Relaxed structures from a DFT study of these cases:
- the reaction O-H* + MoCl5 → O-MoCl4* + HCl on β-Si3N4(0001) with 6.0 OH and 6.0 NH per nm²
- MoCl5 adsorbed on β-Si3N4(0001) with 6.0 OH and 6.0 NH per nm²

They can include metastable forms and reference structures, such as a clean host or a free molecule. Learned potentials proposed many of the starting structures, and made any amorphous part.

A slab (Cl5H36MoN60O9Si45, net moment 1 μB), relaxed in r2SCAN+rVV10 with the first 60 atoms held:
156
Lattice="13.1581 0 0 -6.5791 11.3953 0 0 0 27.5" pbc="T T F"
H 10.907 0.976 6
H 6.859 1.361 6
H 1.971 1.461 6
H 4.328 4.775 6
H 0.28 5.159 6
H 8.55 5.26 6
H -2.251 8.573 6
H 6.859 8.958 6
H 1.971 9.058 6
H 4.546 1.866 6.36
H -0.657 2.727 6.36
H 9.268 3.005 6.359
H -2.033 5.664 6.36
H 5.922 6.525 6.36
H 2.69 6.803 6.359
H 4.546 9.463 6.36
H -0.657 10.323 6.36
H -3.89 10.602 6.359
N 8.772 0 7.197
Si 10.487 0.212 7.197
Si 7.731 1.378 7.197
Si 1.52 2.207 7.197
N -0.203 2.392 7.197
N 4.609 2.426 7.197
N 8.752 2.779 7.197
N 2.193 3.798 7.197
Si 3.908 4.011 7.197
Si 1.152 5.177 7.197
Si 8.099 6.006 7.197
N -1.97 6.225 7.197
N 6.376 6.19 7.197
N 2.173 6.577 7.197
N -4.386 7.597 7.197
Si -2.672 7.809 7.197
Si 7.731 8.975 7.197
Si 1.52 9.804 7.197
N -0.203 9.989 7.197
N 4.609 10.023 7.197
N -4.406 10.375 7.197
N 4.386 0 8.649
N 10.985 1.02 8.649
N 1.97 1.372 8.649
N 6.782 1.406 8.649
Si 5.059 1.591 8.649
Si -1.152 2.42 8.649
Si 9.251 3.586 8.649
N -2.193 3.798 8.649
N 4.406 4.818 8.649
N 0.203 5.205 8.649
N 8.549 5.171 8.649
Si -1.52 5.39 8.649
Si 5.427 6.218 8.649
Si 2.672 7.384 8.649
N 4.386 7.597 8.649
N -2.173 8.617 8.649
N 1.97 8.969 8.649
N 6.782 9.003 8.649
Si 5.059 9.188 8.649
Si -1.152 10.017 8.649
Si -3.908 11.183 8.649
Si 10.492 0.209 10.101
Si 7.743 1.389 10.098
Si 1.512 2.203 10.096
N -0.213 2.4 10.094
N 4.62 2.415 10.1
N 8.763 2.791 10.096
N 2.192 3.796 10.101
Si 3.909 3.997 10.091
Si 1.156 5.173 10.095
Si 8.085 6.01 10.096
N -1.959 6.218 10.1
N 6.357 6.196 10.096
N 2.18 6.589 10.114
N 8.767 7.598 10.11
Si -2.673 7.802 10.099
Si 7.737 8.986 10.101
Si 1.506 9.806 10.099
N -0.215 9.974 10.102
N 4.61 10.008 10.108
N -4.399 10.386 10.099
N 2.195 11.389 10.119
N 10.965 1.041 11.539
N 1.992 1.378 11.529
N 6.806 1.406 11.542
N 4.362 4.839 11.53
N 0.215 5.203 11.543
N 8.528 5.18 11.541
Si 2.692 7.422 11.535
N -2.199 8.609 11.547
Si 5.087 1.576 11.559
Si -1.153 2.427 11.558
Si 9.25 3.612 11.556
N -2.193 3.813 11.649
Si -1.511 5.402 11.572
Si 5.421 6.201 11.558
N 1.963 8.972 11.573
N 6.793 9.007 11.557
Si 5.077 9.205 11.582
Si -1.163 9.987 11.567
Si -3.898 11.196 11.561
N -2.18 11.381 11.647
N 4.388 7.596 11.682
N -0.109 2.447 12.901
N 4.624 2.472 12.919
N -0.139 9.968 12.941
N 4.573 10.093 12.945
Si 10.486 0.258 13.004
Si 7.716 1.39 13.012
Si 1.574 2.193 13.004
N 8.746 2.756 12.957
Si 3.93 3.998 12.991
Si 1.07 4.999 13.018
Si 8.128 6.011 13.012
N 6.417 6.2 12.954
N -1.97 6.296 12.952
Si -2.687 7.832 13.023
Si 7.736 8.954 13.005
Si 1.548 9.868 13.006
N -4.409 10.332 12.966
N 8.781 0.035 13.128
N 2.237 3.784 13.081
N 2.091 6.55 13.054
N 8.769 7.596 13.121
H 9.504 2.695 13.634
H 6.076 6.878 13.633
H 1.526 7.241 13.563
H 2.887 6.402 13.696
H -3.664 10.301 13.659
H 4.838 2.021 13.802
H -0.596 2.517 13.788
H -2.066 5.712 13.776
H 4.796 9.65 13.831
H -0.6 10.316 13.775
H 1.745 0.477 14.341
O 10.967 1.193 14.264
O 6.727 1.436 14.302
H 8.379 4.267 14.307
O 4.344 4.865 14.302
O 0.137 4.994 14.328
H 5.271 5.145 14.292
O 8.605 5.208 14.346
O -2.308 8.732 14.332
O 6.695 8.927 14.284
O 2.007 1.407 14.355
O 1.983 9.039 14.376
H -1.521 8.497 14.85
H 6.966 0.85 15.044
H 0.156 5.736 14.961
H 10.742 0.816 15.128
H 7.069 8.669 15.132
Cl 3.439 7.048 16.101
Cl 0.063 7.481 16.066
Mo 2.046 8.89 16.247
Cl 3.911 10.301 16.391
Cl 0.53 10.734 16.429
Cl 1.898 8.684 18.501

A slab (Cl5H36MoN60O9Si45, net moment 1 μB), relaxed in r2SCAN+rVV10 with the first 60 atoms held:
156
Lattice="13.1581 0 0 -6.5791 11.3953 0 0 0 27.5" pbc="T T F"
H 10.907 0.976 6
H 6.859 1.361 6
H 1.971 1.461 6
H 4.328 4.775 6
H 0.28 5.159 6
H 8.55 5.26 6
H -2.251 8.573 6
H 6.859 8.958 6
H 1.971 9.058 6
H 4.546 1.866 6.36
H -0.657 2.727 6.36
H 9.268 3.005 6.359
H -2.033 5.664 6.36
H 5.922 6.525 6.36
H 2.69 6.803 6.359
H 4.546 9.463 6.36
H -0.657 10.323 6.36
H -3.89 10.602 6.359
N 8.772 0 7.197
Si 10.487 0.212 7.197
Si 7.731 1.378 7.197
Si 1.52 2.207 7.197
N -0.203 2.392 7.197
N 4.609 2.426 7.197
N 8.752 2.779 7.197
N 2.193 3.798 7.197
Si 3.908 4.011 7.197
Si 1.152 5.177 7.197
Si 8.099 6.006 7.197
N -1.97 6.225 7.197
N 6.376 6.19 7.197
N 2.173 6.577 7.197
N -4.386 7.597 7.197
Si -2.672 7.809 7.197
Si 7.731 8.975 7.197
Si 1.52 9.804 7.197
N -0.203 9.989 7.197
N 4.609 10.023 7.197
N -4.406 10.375 7.197
N 4.386 0 8.649
N 10.985 1.02 8.649
N 1.97 1.372 8.649
N 6.782 1.406 8.649
Si 5.059 1.591 8.649
Si -1.152 2.42 8.649
Si 9.251 3.586 8.649
N -2.193 3.798 8.649
N 4.406 4.818 8.649
N 0.203 5.205 8.649
N 8.549 5.171 8.649
Si -1.52 5.39 8.649
Si 5.427 6.218 8.649
Si 2.672 7.384 8.649
N 4.386 7.597 8.649
N -2.173 8.617 8.649
N 1.97 8.969 8.649
N 6.782 9.003 8.649
Si 5.059 9.188 8.649
Si -1.152 10.017 8.649
Si -3.908 11.183 8.649
N 8.763 0 10.123
Si 10.488 0.197 10.098
Si 7.739 1.391 10.1
Si 1.508 2.211 10.092
N -0.218 2.386 10.1
N 4.616 2.415 10.113
N 8.748 2.796 10.103
N 2.192 3.8 10.101
Si 3.902 4.011 10.095
Si 1.152 5.186 10.096
Si 8.093 6.014 10.098
N -1.964 6.211 10.098
N 6.364 6.187 10.1
N 2.185 6.582 10.095
N -4.383 7.603 10.104
Si -2.665 7.796 10.099
Si 7.742 8.987 10.097
Si 1.509 9.801 10.102
N -0.22 9.997 10.105
N 4.61 10.007 10.095
N -4.388 10.389 10.1
N 10.968 1.002 11.543
N 2.014 1.398 11.531
Si 5.083 1.559 11.534
N 4.4 4.811 11.543
N 0.201 5.184 11.53
N 8.559 5.201 11.543
N -2.164 8.598 11.55
N 1.968 8.968 11.549
N 6.801 9.023 11.541
N 6.791 1.419 11.576
Si -1.177 2.404 11.56
Si 9.236 3.619 11.563
N 10.951 3.796 11.644
Si -1.511 5.378 11.562
Si 5.435 6.209 11.573
Si 2.675 7.381 11.562
Si 5.083 9.178 11.557
Si -1.152 9.988 11.577
Si -3.917 11.195 11.565
N 4.392 0 11.692
N 4.395 7.593 11.651
N -0.168 2.353 12.919
N 8.715 2.746 12.941
N 2.172 6.467 12.906
Si 10.499 0.224 13.013
Si 7.778 1.348 13.008
Si 1.501 2.194 12.99
Si 3.798 4.171 13.017
Si 1.112 5.134 13.006
Si 8.134 6.018 13.02
N 6.443 6.163 12.951
N -1.994 6.252 12.967
Si -2.685 7.82 13.018
Si 7.724 8.949 13.015
Si 1.561 9.791 13.008
N -0.137 9.997 12.963
N 4.581 10.043 12.95
N -4.414 10.335 12.964
N 4.617 2.507 13.052
N 2.162 3.768 13.079
N -4.379 7.608 13.102
N 2.21 11.382 13.139
H 5.491 2.623 13.581
H 4.168 9.416 13.637
H 4.063 1.895 13.675
H -2.393 5.631 13.669
H -3.664 10.271 13.652
H -0.518 10.552 13.724
H -0.664 2.4 13.802
H 9.231 2.991 13.779
H 5.993 6.555 13.771
H 2.49 6.844 13.792
H 1.846 0.458 14.289
O 11.041 1.051 14.303
O 2.055 1.404 14.298
O 4.261 4.979 14.328
O 8.728 5.227 14.317
O -2.283 8.68 14.346
O 2.136 8.903 14.264
O 6.777 8.926 14.338
H 6.092 9.609 14.317
O 6.824 1.383 14.365
O 0.219 5.139 14.359
H -0.477 5.809 14.351
H -1.347 8.852 14.494
H 8.126 4.702 14.867
H 10.415 1.144 15.044
H 4.897 4.598 14.961
H 1.939 9.293 15.129
Cl 4.383 1.148 16.111
Cl 6.456 3.817 16.091
Mo 6.67 1.409 16.252
Cl 0.354 10.464 16.341
Cl 9.027 1.777 16.419
Cl 6.598 1.571 18.508

A slab (Cl5H36MoN60O9Si45, net moment 1 μB), relaxed in r2SCAN+rVV10 with the first 60 atoms held:
156
Lattice="13.1581 0 0 -6.5791 11.3953 0 0 0 27.5" pbc="T T F"
H 10.907 0.976 6
H 6.859 1.361 6
H 1.971 1.461 6
H 4.328 4.775 6
H 0.28 5.159 6
H 8.55 5.26 6
H -2.251 8.573 6
H 6.859 8.958 6
H 1.971 9.058 6
H 4.546 1.866 6.36
H -0.657 2.727 6.36
H 9.268 3.005 6.359
H -2.033 5.664 6.36
H 5.922 6.525 6.36
H 2.69 6.803 6.359
H 4.546 9.463 6.36
H -0.657 10.323 6.36
H -3.89 10.602 6.359
N 8.772 0 7.197
Si 10.487 0.212 7.197
Si 7.731 1.378 7.197
Si 1.52 2.207 7.197
N -0.203 2.392 7.197
N 4.609 2.426 7.197
N 8.752 2.779 7.197
N 2.193 3.798 7.197
Si 3.908 4.011 7.197
Si 1.152 5.177 7.197
Si 8.099 6.006 7.197
N -1.97 6.225 7.197
N 6.376 6.19 7.197
N 2.173 6.577 7.197
N -4.386 7.597 7.197
Si -2.672 7.809 7.197
Si 7.731 8.975 7.197
Si 1.52 9.804 7.197
N -0.203 9.989 7.197
N 4.609 10.023 7.197
N -4.406 10.375 7.197
N 4.386 0 8.649
N 10.985 1.02 8.649
N 1.97 1.372 8.649
N 6.782 1.406 8.649
Si 5.059 1.591 8.649
Si -1.152 2.42 8.649
Si 9.251 3.586 8.649
N -2.193 3.798 8.649
N 4.406 4.818 8.649
N 0.203 5.205 8.649
N 8.549 5.171 8.649
Si -1.52 5.39 8.649
Si 5.427 6.218 8.649
Si 2.672 7.384 8.649
N 4.386 7.597 8.649
N -2.173 8.617 8.649
N 1.97 8.969 8.649
N 6.782 9.003 8.649
Si 5.059 9.188 8.649
Si -1.152 10.017 8.649
Si -3.908 11.183 8.649
Si 10.495 0.205 10.102
Si 7.743 1.388 10.098
Si 1.512 2.204 10.096
N -0.214 2.4 10.095
N 4.621 2.416 10.1
N 8.766 2.788 10.095
N 2.192 3.797 10.102
Si 3.91 3.999 10.092
Si 1.154 5.172 10.095
Si 8.083 6.01 10.097
N -1.961 6.217 10.1
N 6.354 6.199 10.1
N 2.179 6.589 10.114
N 8.765 7.597 10.104
Si -2.676 7.801 10.098
Si 7.738 8.988 10.099
Si 1.505 9.806 10.099
N -0.216 9.977 10.103
N 4.61 10.005 10.106
N -4.397 10.387 10.098
N 2.197 11.388 10.122
N 10.987 1.021 11.548
N 1.99 1.38 11.53
N 6.806 1.401 11.543
N 4.361 4.843 11.531
N 0.212 5.203 11.543
N 8.523 5.178 11.541
Si 2.686 7.421 11.534
N -2.204 8.61 11.543
Si 5.086 1.577 11.559
Si -1.151 2.425 11.562
Si 9.246 3.613 11.556
Si -1.516 5.401 11.572
Si 5.421 6.204 11.566
N 1.956 8.971 11.575
N 6.794 9.02 11.55
Si 5.084 9.202 11.577
Si -1.171 9.987 11.563
Si -3.902 11.196 11.562
N -2.183 11.384 11.645
N -2.195 3.809 11.651
N 4.383 7.602 11.694
N -0.107 2.449 12.906
N 4.625 2.475 12.918
N -0.155 9.971 12.942
Si 10.479 0.256 13.008
Si 7.714 1.385 13.012
Si 1.577 2.194 13.006
N 8.748 2.746 12.951
Si 3.929 4.001 12.992
Si 1.066 4.998 13.017
Si 8.125 6.014 13.015
N 6.415 6.203 12.963
N -1.979 6.297 12.95
Si -2.7 7.834 13.019
Si 7.728 8.958 13.019
Si 1.526 9.863 13.007
N 4.57 10.078 12.962
N -4.418 10.341 12.968
N 8.776 0.024 13.137
N 2.236 3.786 13.08
N 2.09 6.547 13.051
N 8.759 7.598 13.101
H 9.499 2.7 13.637
H 1.532 7.24 13.566
H 2.888 6.39 13.69
H 6.093 6.88 13.655
H 4.29 9.472 13.728
H -3.678 10.302 13.668
H 4.834 2.023 13.802
H -0.593 2.534 13.792
H -2.091 5.712 13.771
H -0.623 10.303 13.778
H 1.794 0.476 14.34
O 10.959 1.198 14.263
O 6.725 1.436 14.302
H 8.372 4.271 14.315
O 4.338 4.869 14.302
O 0.134 4.997 14.328
H 5.263 5.157 14.299
O 8.619 5.206 14.338
O -2.312 8.743 14.318
O 6.784 8.873 14.348
O 2.017 1.415 14.357
O 1.98 9.025 14.364
H 6.179 9.603 14.515
H -1.551 8.489 14.862
H 6.964 0.853 15.045
H 0.151 5.737 14.961
H 10.724 0.832 15.128
Cl 3.409 7.02 16.099
Cl 0.055 7.49 16.083
Mo 2.04 8.871 16.248
Cl 3.938 10.266 16.339
Cl 0.556 10.738 16.427
Cl 1.934 8.705 18.502

A slab (Cl5H36MoN60O9Si45, net moment 1 μB), relaxed in r2SCAN+rVV10 with the first 60 atoms held:
156
Lattice="13.1581 0 0 -6.5791 11.3953 0 0 0 27.5" pbc="T T F"
H 10.907 0.976 6
H 6.859 1.361 6
H 1.971 1.461 6
H 4.328 4.775 6
H 0.28 5.159 6
H 8.55 5.26 6
H -2.251 8.573 6
H 6.859 8.958 6
H 1.971 9.058 6
H 4.546 1.866 6.36
H -0.657 2.727 6.36
H 9.268 3.005 6.359
H -2.033 5.664 6.36
H 5.922 6.525 6.36
H 2.69 6.803 6.359
H 4.546 9.463 6.36
H -0.657 10.323 6.36
H -3.89 10.602 6.359
N 8.772 0 7.197
Si 10.487 0.212 7.197
Si 7.731 1.378 7.197
Si 1.52 2.207 7.197
N -0.203 2.392 7.197
N 4.609 2.426 7.197
N 8.752 2.779 7.197
N 2.193 3.798 7.197
Si 3.908 4.011 7.197
Si 1.152 5.177 7.197
Si 8.099 6.006 7.197
N -1.97 6.225 7.197
N 6.376 6.19 7.197
N 2.173 6.577 7.197
N -4.386 7.597 7.197
Si -2.672 7.809 7.197
Si 7.731 8.975 7.197
Si 1.52 9.804 7.197
N -0.203 9.989 7.197
N 4.609 10.023 7.197
N -4.406 10.375 7.197
N 4.386 0 8.649
N 10.985 1.02 8.649
N 1.97 1.372 8.649
N 6.782 1.406 8.649
Si 5.059 1.591 8.649
Si -1.152 2.42 8.649
Si 9.251 3.586 8.649
N -2.193 3.798 8.649
N 4.406 4.818 8.649
N 0.203 5.205 8.649
N 8.549 5.171 8.649
Si -1.52 5.39 8.649
Si 5.427 6.218 8.649
Si 2.672 7.384 8.649
N 4.386 7.597 8.649
N -2.173 8.617 8.649
N 1.97 8.969 8.649
N 6.782 9.003 8.649
Si 5.059 9.188 8.649
Si -1.152 10.017 8.649
Si -3.908 11.183 8.649
Si 10.494 0.196 10.094
Si 7.739 1.384 10.1
Si 1.505 2.208 10.098
N -0.22 2.398 10.098
N 4.621 2.416 10.103
N 8.765 2.791 10.103
N 2.188 3.796 10.107
Si 3.906 3.999 10.098
Si 1.159 5.187 10.098
Si 8.082 6.009 10.098
N -1.97 6.207 10.1
N 6.358 6.188 10.101
N 2.178 6.591 10.099
N -4.386 7.597 10.13
Si -2.665 7.799 10.101
Si 7.741 8.992 10.1
Si 1.504 9.806 10.096
N -0.221 9.995 10.1
N 4.616 10.005 10.099
N -4.387 10.388 10.099
N 2.195 11.394 10.112
N 10.996 0.999 11.542
N 1.943 1.373 11.545
N 4.377 4.813 11.541
N 0.215 5.226 11.547
N 1.94 8.975 11.546
N 6.802 9.024 11.55
N 6.809 1.423 11.558
Si 5.086 1.61 11.578
Si -1.155 2.405 11.563
Si 9.254 3.605 11.555
N 8.533 5.178 11.558
Si -1.5 5.391 11.565
Si 5.401 6.197 11.559
Si 2.657 7.402 11.564
N -2.168 8.599 11.552
Si 5.08 9.171 11.558
Si -1.165 10.013 11.565
Si -3.903 11.207 11.563
N 4.395 0.015 11.665
N -2.19 3.798 11.668
N 4.377 7.593 11.653
N 6.416 6.215 12.932
Si 10.485 0.209 13
Si 7.729 1.36 13.026
Si 1.55 2.216 13.015
N -0.162 2.411 12.968
N 4.596 2.499 12.954
N 8.757 2.762 13.002
Si 3.881 4.038 13.017
Si 1.144 5.158 13.016
Si 8.092 6.038 12.997
N -2.014 6.258 12.958
N 2.159 6.543 12.976
Si -2.688 7.83 13.024
Si 7.723 8.968 13.026
Si 1.543 9.826 13.007
N -0.16 10.028 12.968
N 4.565 10.027 12.959
N -4.384 10.32 12.953
N 8.789 0.01 13.107
N 2.18 3.803 13.108
N 8.768 7.596 13.194
H 9.569 2.586 13.601
H -0.468 3.118 13.637
H 2.921 6.464 13.65
H 4.102 9.41 13.626
H -3.633 10.261 13.64
H -0.48 10.718 13.646
H -2.352 5.643 13.695
H 5.986 6.658 13.736
H 4.437 1.908 13.763
H 8.477 4.088 13.941
H 11.873 1.388 14.211
H -1.3 9.011 14.236
H 6.004 9.638 14.182
H 1.843 0.458 14.297
O 10.961 1.063 14.302
O 6.761 1.254 14.327
O 2.052 1.402 14.333
O 4.257 4.954 14.314
O 8.538 5.047 14.281
O 0.187 5.088 14.338
H 1.868 8.062 14.261
O -2.219 8.708 14.316
O 2.069 9.009 14.319
O 6.744 9.022 14.321
H -0.471 5.79 14.408
H 5.044 4.736 14.836
H 6.639 2.024 14.905
Cl 9.645 3.076 16.178
Cl 6.468 3.725 16.29
Cl 7.179 6.837 16.254
Mo 8.5 5.022 16.515
Cl -2.748 6.289 16.456
Cl 8.469 4.87 18.743

A slab (Cl5H36MoN60O9Si45, net moment 1 μB), relaxed in r2SCAN+rVV10 with the first 60 atoms held:
156
Lattice="13.1581 0 0 -6.5791 11.3953 0 0 0 27.5" pbc="T T F"
H 10.907 0.976 6
H 6.859 1.361 6
H 1.971 1.461 6
H 4.328 4.775 6
H 0.28 5.159 6
H 8.55 5.26 6
H -2.251 8.573 6
H 6.859 8.958 6
H 1.971 9.058 6
H 4.546 1.866 6.36
H -0.657 2.727 6.36
H 9.268 3.005 6.359
H -2.033 5.664 6.36
H 5.922 6.525 6.36
H 2.69 6.803 6.359
H 4.546 9.463 6.36
H -0.657 10.323 6.36
H -3.89 10.602 6.359
N 8.772 0 7.197
Si 10.487 0.212 7.197
Si 7.731 1.378 7.197
Si 1.52 2.207 7.197
N -0.203 2.392 7.197
N 4.609 2.426 7.197
N 8.752 2.779 7.197
N 2.193 3.798 7.197
Si 3.908 4.011 7.197
Si 1.152 5.177 7.197
Si 8.099 6.006 7.197
N -1.97 6.225 7.197
N 6.376 6.19 7.197
N 2.173 6.577 7.197
N -4.386 7.597 7.197
Si -2.672 7.809 7.197
Si 7.731 8.975 7.197
Si 1.52 9.804 7.197
N -0.203 9.989 7.197
N 4.609 10.023 7.197
N -4.406 10.375 7.197
N 4.386 0 8.649
N 10.985 1.02 8.649
N 1.97 1.372 8.649
N 6.782 1.406 8.649
Si 5.059 1.591 8.649
Si -1.152 2.42 8.649
Si 9.251 3.586 8.649
N -2.193 3.798 8.649
N 4.406 4.818 8.649
N 0.203 5.205 8.649
N 8.549 5.171 8.649
Si -1.52 5.39 8.649
Si 5.427 6.218 8.649
Si 2.672 7.384 8.649
N 4.386 7.597 8.649
N -2.173 8.617 8.649
N 1.97 8.969 8.649
N 6.782 9.003 8.649
Si 5.059 9.188 8.649
Si -1.152 10.017 8.649
Si -3.908 11.183 8.649
N 8.772 0 10.13
Si 10.492 0.197 10.098
Si 7.737 1.39 10.101
Si 1.511 2.211 10.1
N -0.22 2.397 10.103
N 4.613 2.408 10.1
N 8.767 2.788 10.1
N 2.193 3.801 10.112
Si 3.914 3.997 10.096
Si 1.162 5.192 10.094
Si 8.086 6.008 10.098
N -1.967 6.207 10.098
N 6.36 6.187 10.099
N 2.186 6.592 10.099
N -4.382 7.594 10.108
Si -2.665 7.797 10.098
Si 7.742 8.98 10.097
Si 1.5 9.805 10.1
N -0.224 10 10.099
N 4.619 10.009 10.101
N -4.404 10.391 10.103
N 4.415 4.79 11.547
N 0.216 5.225 11.542
N 8.524 5.171 11.548
N -2.161 8.593 11.545
N 6.801 8.979 11.542
N 10.986 1.004 11.557
N 1.941 1.387 11.558
N 6.795 1.421 11.552
Si 5.07 1.582 11.565
Si -1.17 2.414 11.554
Si 9.24 3.603 11.564
Si -1.505 5.394 11.563
Si 5.419 6.198 11.564
Si 2.675 7.411 11.558
N 1.942 8.976 11.55
Si 5.091 9.175 11.558
Si -1.174 10.009 11.563
Si -3.937 11.197 11.578
N 4.368 0.001 11.665
N -2.194 3.802 11.667
N 4.393 7.591 11.653
N 4.57 10.048 12.929
Si 10.463 0.191 12.997
Si 7.721 1.355 13.025
Si 1.536 2.216 13.026
N -0.192 2.406 13.002
N 4.554 2.444 12.968
N 8.746 2.724 12.959
Si 3.876 4.021 13.008
Si 1.155 5.177 13
Si 8.119 6.009 13.015
N 6.412 6.195 12.976
N -2.007 6.25 12.968
N 2.19 6.538 12.96
Si -2.692 7.831 13.015
Si 7.721 8.939 13.017
Si 1.531 9.802 13.027
N -0.166 10.038 12.953
N -4.462 10.328 12.955
N 2.176 3.808 13.107
N 8.776 7.584 13.109
N 2.197 11.393 13.194
H 4.117 1.822 13.647
H -0.445 3.199 13.598
H -2.468 5.632 13.636
H 2.956 6.446 13.627
H -0.49 10.716 13.639
H 9.452 2.734 13.691
H 6.098 6.892 13.651
H 4.432 9.46 13.744
H -3.866 10.481 13.762
H 11.962 1.501 13.936
H 6.008 1.966 14.242
H -0.56 5.787 14.213
H 1.806 7.978 14.183
O 11.101 1.072 14.28
O 6.729 1.321 14.318
O 2.109 1.432 14.329
O 4.32 4.884 14.319
O 0.177 5.159 14.302
H 5.241 5.183 14.263
O 8.657 5.213 14.338
O -2.235 8.67 14.333
O 6.734 8.812 14.311
O 1.969 8.927 14.323
H -1.314 8.964 14.293
H 8.384 4.29 14.397
H 1.504 0.938 14.906
H 6.573 9.594 14.861
Cl -0.867 2.986 16.192
Cl 3.663 10.386 16.249
Cl -6.44 11.314 16.299
Mo 11.152 1.039 16.517
Cl 9.111 2.078 16.468
Cl 11.286 1.073 18.748

A slab (Cl5H36MoN60O9Si45, net moment 1 μB), relaxed in r2SCAN+rVV10 with the first 60 atoms held:
156
Lattice="13.1581 0 0 -6.5791 11.3953 0 0 0 27.5" pbc="T T F"
H 10.907 0.976 6
H 6.859 1.361 6
H 1.971 1.461 6
H 4.328 4.775 6
H 0.28 5.159 6
H 8.55 5.26 6
H -2.251 8.573 6
H 6.859 8.958 6
H 1.971 9.058 6
H 4.546 1.866 6.36
H -0.657 2.727 6.36
H 9.268 3.005 6.359
H -2.033 5.664 6.36
H 5.922 6.525 6.36
H 2.69 6.803 6.359
H 4.546 9.463 6.36
H -0.657 10.323 6.36
H -3.89 10.602 6.359
N 8.772 0 7.197
Si 10.487 0.212 7.197
Si 7.731 1.378 7.197
Si 1.52 2.207 7.197
N -0.203 2.392 7.197
N 4.609 2.426 7.197
N 8.752 2.779 7.197
N 2.193 3.798 7.197
Si 3.908 4.011 7.197
Si 1.152 5.177 7.197
Si 8.099 6.006 7.197
N -1.97 6.225 7.197
N 6.376 6.19 7.197
N 2.173 6.577 7.197
N -4.386 7.597 7.197
Si -2.672 7.809 7.197
Si 7.731 8.975 7.197
Si 1.52 9.804 7.197
N -0.203 9.989 7.197
N 4.609 10.023 7.197
N -4.406 10.375 7.197
N 4.386 0 8.649
N 10.985 1.02 8.649
N 1.97 1.372 8.649
N 6.782 1.406 8.649
Si 5.059 1.591 8.649
Si -1.152 2.42 8.649
Si 9.251 3.586 8.649
N -2.193 3.798 8.649
N 4.406 4.818 8.649
N 0.203 5.205 8.649
N 8.549 5.171 8.649
Si -1.52 5.39 8.649
Si 5.427 6.218 8.649
Si 2.672 7.384 8.649
N 4.386 7.597 8.649
N -2.173 8.617 8.649
N 1.97 8.969 8.649
N 6.782 9.003 8.649
Si 5.059 9.188 8.649
Si -1.152 10.017 8.649
Si -3.908 11.183 8.649
N 8.77 0.005 10.131
Si 10.495 0.197 10.097
Si 7.74 1.395 10.098
Si 1.503 2.209 10.094
N -0.222 2.391 10.098
N 4.612 2.409 10.104
N 8.758 2.797 10.103
N 2.193 3.795 10.108
Si 3.909 4.002 10.102
Si 1.159 5.185 10.095
Si 8.085 6.013 10.097
N -1.961 6.212 10.099
N 6.358 6.187 10.103
N 2.181 6.59 10.1
N -4.385 7.601 10.11
Si -2.666 7.797 10.098
Si 7.739 8.987 10.098
Si 1.511 9.806 10.102
N -0.216 9.996 10.102
N 4.611 10.005 10.097
N -4.389 10.385 10.097
N 10.99 0.997 11.545
N 1.946 1.369 11.541
N 0.215 5.188 11.535
N 8.55 5.196 11.543
N -2.161 8.597 11.548
N 6.798 9.026 11.546
N 6.795 1.434 11.562
Si 5.069 1.585 11.559
Si -1.174 2.412 11.555
Si 9.244 3.624 11.56
N 4.404 4.788 11.558
Si -1.496 5.389 11.561
Si 5.42 6.191 11.578
Si 2.668 7.393 11.569
N 1.971 8.987 11.558
Si 5.078 9.172 11.557
Si -1.158 9.998 11.565
Si -3.916 11.192 11.562
N 4.388 -0.001 11.671
N -2.196 3.805 11.657
N 4.39 7.588 11.655
N 6.438 6.169 12.949
N 2.146 6.511 12.926
N 4.556 10.037 12.95
Si 10.486 0.225 13.016
Si 7.759 1.38 12.997
Si 1.516 2.206 13
N -0.183 2.419 12.962
N 4.59 2.438 13.01
N 8.757 2.748 12.953
Si 3.88 4.041 13.034
Si 1.154 5.143 13.001
Si 8.126 6.021 13.016
N -1.989 6.253 12.969
Si -2.682 7.822 13.015
Si 7.724 8.945 13.017
Si 1.551 9.813 13.015
N -0.147 10.013 12.961
N -4.404 10.326 12.966
N 2.187 3.772 13.107
N -4.375 7.605 13.118
N 8.772 0.019 13.187
H 4.015 1.823 13.595
H -0.473 3.145 13.618
H -2.433 5.632 13.646
H 4.13 9.408 13.627
H -3.639 10.237 13.634
H 9.456 2.781 13.69
H -0.516 10.616 13.691
H 5.993 6.564 13.771
H 2.553 6.823 13.799
H 5.858 2.003 13.933
H 1.846 0.409 14.201
H 11.918 1.394 14.16
O 11.016 1.056 14.309
O 2.016 1.362 14.3
O 6.674 1.483 14.283
O 4.3 4.895 14.349
O 0.19 5.087 14.319
O 8.707 5.259 14.34
H -0.506 5.76 14.284
O -2.26 8.685 14.337
O 2.118 8.933 14.282
O 6.767 8.933 14.334
H 6.052 9.583 14.276
H -1.321 8.895 14.406
H 8.253 4.457 14.621
H 5.029 4.576 14.898
H 1.958 9.346 15.14
Cl 4.413 1.281 16.16
Cl 8.908 1.622 16.275
Cl 6.549 3.808 16.36
Cl 0.276 10.512 16.379
Mo 6.66 1.457 16.504
Cl 6.519 1.466 18.731
